Relaxed crystal structures

NaLiMnSe2 (P3m1), relaxed in r2SCAN:
{"group": "P3m1", "cell": {"a": 4.217, "c": 7.058}, "sites": [["Na", "1a", 0, 0, 0], ["Li", "1b", "1/3", "2/3", 0.3283], ["Mn", "1c", "2/3", "1/3", 0.5931], ["Se", "1b", "1/3", "2/3", 0.7145], ["Se", "1c", "2/3", "1/3", 0.2394]]}

KMn2AsSe (I4mm), relaxed in r2SCAN:
{"group": "I4mm", "cell": {"a": 4.161, "c": 14.026}, "sites": [["K", "2a", 0, 0, 0], ["Mn", "4b", 0, 0.5, 0.2602], ["As", "2a", 0, 0, 0.3616], ["Se", "2a", 0, 0, 0.6515]]}

KMn2SbSe (I4mm), relaxed in r2SCAN:
{"group": "I4mm", "cell": {"a": 4.291, "c": 14.57}, "sites": [["K", "2a", 0, 0, 0], ["Mn", "4b", 0, 0.5, 0.2462], ["Sb", "2a", 0, 0, 0.3591], ["Se", "2a", 0, 0, 0.6454]]}

Mn2TlAsSe (I4mm), relaxed in r2SCAN:
{"group": "I4mm", "cell": {"a": 4.144, "c": 14.192}, "sites": [["Tl", "2a", 0, 0, 0], ["Mn", "4b", 0, 0.5, 0.277], ["As", "2a", 0, 0, 0.3799], ["Se", "2a", 0, 0, 0.6728]]}
